Relaxed structures: I4/mcm Zr2Si(101) on Fm-3m Xe(100)

4 cells of Zr2Si(101) on 6 of Xe(100), with [10-1] along [011]; the film is strained by +2.2% and −1.9% in the plane and +0.3% along its normal. The learned potential PET-MAD placed the film on the substrate, for up to three pairs of terminations. DFT then relaxed up to 6 Å on each side of the interface, with the rest of the substrate held and the rest of the film rigid, and the same atoms of each slab alone.

The interface (24 Si, 36 Xe and 48 Zr atoms), relaxed in r2SCAN+rVV10:
108
Lattice="8.6563 0 0 0 12.9845 0 0 0 43.2" pbc="T T F"
Xe 2.141 2.17 6.742
Xe 6.469 2.17 6.742
Xe 2.141 6.498 6.742
Xe 6.469 6.498 6.742
Xe 2.141 10.826 6.742
Xe 6.469 10.826 6.742
Xe 4.317 4.323 9.9
Xe 8.645 4.323 9.9
Xe 4.317 8.651 9.9
Xe 8.645 8.651 9.9
Xe 4.317 12.979 9.9
Xe 8.645 12.979 9.9
Xe 2.164 2.164 13.02
Xe 6.492 2.164 13.02
Xe 2.164 6.492 13.02
Xe 6.492 6.492 13.02
Xe 2.164 10.82 13.02
Xe 6.492 10.82 13.02
Xe 0 0 16.081
Xe 4.328 0 16.081
Xe 0 4.328 16.081
Xe 4.328 4.328 16.081
Xe 0 8.656 16.081
Xe 4.328 8.656 16.081
Xe 2.161 2.19 19.098
Xe 6.452 2.186 19.2
Xe 2.32 6.511 19.244
Xe 6.444 10.892 19.152
Xe 6.625 6.58 19.292
Xe 2.086 10.846 19.252
Xe 0.117 4.043 22.212
Xe 4.078 0.303 22.316
Xe 4.591 4.507 22.426
Xe 4.503 9.148 22.369
Xe 8.458 12.797 22.361
Xe 0.368 8.287 22.54
Zr 0.165 0.353 25.616
Zr 4.532 3.644 25.627
Zr 0.219 6.9 25.632
Zr 4.513 10.096 25.624
Si 6.213 1.44 25.862
Si 1.901 4.688 25.881
Si 6.229 7.909 25.885
Si 1.883 11.152 25.854
Zr 3.61 0.363 26.305
Zr 7.944 3.616 26.318
Zr 3.613 6.868 26.344
Zr 7.936 10.111 26.335
Zr 1.858 2.395 27.519
Zr 6.186 5.637 27.533
Zr 1.855 8.889 27.534
Zr 6.182 12.14 27.522
Si 7.856 1.406 27.942
Si 3.527 11.145 27.943
Si 3.524 4.65 27.951
Si 7.851 7.896 27.952
Zr 5.209 2.424 28.318
Zr 0.882 5.673 28.323
Zr 5.211 8.919 28.324
Zr 0.882 12.162 28.316
Zr 3.545 0.381 29.621
Zr 7.874 3.624 29.626
Zr 3.546 6.87 29.633
Zr 7.873 10.119 29.63
Si 0.907 1.408 30.004
Si 5.237 4.653 30.012
Si 0.91 7.902 30.013
Si 5.236 11.15 30.006
Zr 6.936 0.385 30.401
Zr 2.607 3.628 30.402
Zr 6.938 6.876 30.406
Zr 2.61 10.125 30.404
Zr 5.242 2.404 31.701
Zr 0.914 5.65 31.701
Zr 5.242 8.896 31.701
Zr 0.914 12.142 31.701
Si 2.611 1.377 32.084
Si 6.939 4.623 32.084
Si 2.611 7.869 32.084
Si 6.939 11.115 32.084
Zr 8.635 2.404 32.462
Zr 4.306 5.65 32.462
Zr 8.635 8.896 32.462
Zr 4.306 12.143 32.462
Zr 6.944 0.364 33.789
Zr 2.616 3.611 33.789
Zr 6.944 6.857 33.789
Zr 2.616 10.103 33.789
Si 4.295 1.382 34.135
Si 8.623 4.628 34.135
Si 4.295 7.875 34.135
Si 8.623 11.121 34.135
Zr 1.649 0.379 34.557
Zr 5.977 3.625 34.557
Zr 1.649 6.871 34.557
Zr 5.977 10.117 34.557
Zr 8.529 2.432 35.778
Zr 4.201 5.678 35.778
Zr 8.529 8.924 35.778
Zr 4.201 12.17 35.778
Si 5.941 1.339 36.255
Si 1.613 4.585 36.255
Si 5.941 7.831 36.255
Si 1.613 11.077 36.255
Zr 3.351 2.414 36.463
Zr 7.679 5.66 36.463
Zr 3.351 8.906 36.463
Zr 7.679 12.152 36.463

The strained slab of I4/mcm Zr2Si(101) alone (24 Si and 48 Zr atoms), relaxed in r2SCAN+rVV10:
72
Lattice="8.6563 0 0 0 12.9845 0 0 0 24" pbc="T T F"
Zr 0.172 0.395 6.587
Zr 4.5 3.641 6.587
Zr 0.172 6.887 6.587
Zr 4.501 10.134 6.587
Si 6.212 1.44 6.804
Si 1.883 4.686 6.804
Si 6.212 7.933 6.805
Si 1.883 11.179 6.804
Zr 3.609 0.38 7.272
Zr 7.937 3.626 7.272
Zr 3.609 6.872 7.272
Zr 7.937 10.118 7.272
Zr 1.855 2.41 8.476
Zr 6.183 5.656 8.476
Zr 1.855 8.902 8.476
Zr 6.183 12.148 8.476
Si 7.853 1.423 8.909
Si 3.525 4.669 8.909
Si 7.853 7.915 8.909
Si 3.525 11.161 8.909
Zr 5.203 2.441 9.268
Zr 0.875 5.687 9.268
Zr 5.203 8.933 9.268
Zr 0.875 12.179 9.268
Zr 3.537 0.398 10.58
Zr 7.865 3.644 10.58
Zr 3.537 6.89 10.58
Zr 7.865 10.136 10.58
Si 0.896 1.427 10.956
Si 5.224 4.673 10.956
Si 0.896 7.919 10.956
Si 5.224 11.166 10.956
Zr 6.923 0.403 11.352
Zr 2.595 3.649 11.352
Zr 6.924 6.896 11.352
Zr 2.595 10.142 11.352
Zr 5.228 2.423 12.652
Zr 0.9 5.67 12.652
Zr 5.228 8.916 12.652
Zr 0.9 12.162 12.652
Si 2.597 1.397 13.035
Si 6.925 4.643 13.035
Si 2.597 7.889 13.035
Si 6.925 11.135 13.035
Zr 8.621 2.424 13.413
Zr 4.293 5.67 13.413
Zr 8.621 8.916 13.413
Zr 4.293 12.162 13.413
Zr 6.931 0.384 14.739
Zr 2.603 3.63 14.739
Zr 6.931 6.877 14.739
Zr 2.603 10.123 14.739
Si 4.281 1.402 15.086
Si 8.61 4.648 15.086
Si 4.281 7.894 15.086
Si 8.61 11.14 15.086
Zr 1.635 0.399 15.508
Zr 5.963 3.645 15.508
Zr 1.635 6.891 15.508
Zr 5.963 10.137 15.508
Zr 8.516 2.452 16.728
Zr 4.188 5.698 16.728
Zr 8.516 8.944 16.728
Zr 4.188 12.19 16.728
Si 5.927 1.359 17.206
Si 1.599 4.605 17.206
Si 5.927 7.851 17.206
Si 1.599 11.097 17.206
Zr 3.338 2.434 17.414
Zr 7.666 5.68 17.414
Zr 3.338 8.926 17.414
Zr 7.666 12.172 17.414
